Relaxed point defects in FeCo10B3 (Fm-3m)

Each is one defect in a periodic cell, named by the atoms that it adds and removes. Nearby atoms may have rearranged, and its site needn't be the most stable one. Unless it was free, the lattice is the bulk crystal's, which may come from another functional.

One interstitial B atom (B25Co80Fe8, net moment 136.9 μB), relaxed in r2SCAN with the lattice free:
113
Lattice="0 10.3509 0 -10.3509 0 0 0 0 10.3509" pbc="T T T"
Co -6.412 1.232 1.224
Co -3.938 1.232 1.224
Co -9.124 3.944 1.21
Co -1.225 3.944 1.21
Co -9.124 6.396 1.21
Co -1.225 6.396 1.21
Co -6.412 9.109 1.224
Co -3.938 9.109 1.224
Co 0.001 1.745 1.746
Co -5.175 3.416 1.738
Co -6.925 5.17 1.746
Co -3.425 5.17 1.746
Co -5.175 6.924 1.738
Co 0.001 8.596 1.746
Co -8.596 10.346 1.738
Co -1.753 10.346 1.738
B 0.001 5.17 2.338
B -5.175 10.346 2.266
Fe -7.769 2.589 2.566
Fe -2.581 2.589 2.566
Fe -7.769 7.752 2.566
Fe -2.581 7.752 2.566
B -5.175 5.17 2.853
B 0.001 10.346 2.853
Co -5.175 1.736 3.418
Co 0.001 3.409 3.41
Co -8.589 5.17 3.41
Co -1.761 5.17 3.41
Co 0.001 6.932 3.41
Co -5.175 8.604 3.418
Co -6.916 10.346 3.418
Co -3.433 10.346 3.418
Co -9.11 1.232 3.923
Co -1.239 1.232 3.923
Co -6.412 3.93 3.923
Co -3.938 3.93 3.923
Co -6.412 6.41 3.923
Co -3.938 6.41 3.923
Co -9.11 9.109 3.923
Co -1.239 9.109 3.923
Co -6.916 1.736 5.16
Co -3.433 1.736 5.16
B 0.001 2.302 5.16
B -5.175 2.888 5.16
Co -8.596 3.416 5.16
Co -1.753 3.416 5.16
B -7.482 5.17 5.16
B -2.868 5.17 5.16
Co -8.596 6.924 5.16
Co -1.753 6.924 5.16
B -5.175 7.452 5.16
B 0.001 8.039 5.16
Co -6.916 8.604 5.16
Co -3.433 8.604 5.16
B -8.068 10.346 5.16
B -2.281 10.346 5.16
Co -9.11 1.232 6.397
Co -1.239 1.232 6.397
Co -6.412 3.93 6.397
Co -3.938 3.93 6.397
Co -6.412 6.41 6.397
Co -3.938 6.41 6.397
Co -9.11 9.109 6.397
Co -1.239 9.109 6.397
Co -5.175 1.736 6.901
Co 0.001 3.409 6.909
Co -8.589 5.17 6.909
Co -1.761 5.17 6.909
Co 0.001 6.932 6.909
Co -5.175 8.604 6.901
Co -6.916 10.346 6.901
Co -3.433 10.346 6.901
B -5.175 5.17 7.466
B 0.001 10.346 7.466
Fe -7.769 2.589 7.753
Fe -2.581 2.589 7.753
Fe -7.769 7.752 7.753
Fe -2.581 7.752 7.753
B 0.001 5.17 7.981
B -5.175 10.346 8.053
Co 0.001 1.745 8.574
Co -5.175 3.416 8.581
Co -6.925 5.17 8.574
Co -3.425 5.17 8.574
Co -5.175 6.924 8.581
Co 0.001 8.596 8.574
Co -8.596 10.346 8.581
Co -1.753 10.346 8.581
Co -6.412 1.232 9.095
Co -3.938 1.232 9.095
Co -9.124 3.944 9.109
Co -1.225 3.944 9.109
Co -9.124 6.396 9.109
Co -1.225 6.396 9.109
Co -6.412 9.109 9.095
Co -3.938 9.109 9.095
Co -8.589 1.745 10.335
Co -1.761 1.745 10.335
B -5.175 2.302 10.335
B 0.001 2.816 10.335
Co -6.925 3.409 10.335
Co -3.425 3.409 10.335
B -7.996 5.17 10.335
B -2.353 5.17 10.335
B 0.001 5.17 10.335
Co -6.925 6.932 10.335
Co -3.425 6.932 10.335
B 0.001 7.524 10.335
B -5.175 8.039 10.335
Co -8.589 8.596 10.335
Co -1.761 8.596 10.335
B -7.482 10.346 10.335
B -2.868 10.346 10.335
